Relaxed crystal structures

Cu2CdSiTe2S2 (Fmm2), relaxed in r2SCAN:
{"group": "Fmm2", "cell": {"a": 8.265, "b": 8.194, "c": 11.007}, "sites": [["Cd", "4a", 0, 0, 0], ["Si", "4a", 0, 0, 0.5035], ["Cu", "8b", 0.25, 0.25, 0.2921], ["Te", "8d", 0.269, 0, 0.1511], ["S", "8c", 0, 0.2857, 0.8868]]}
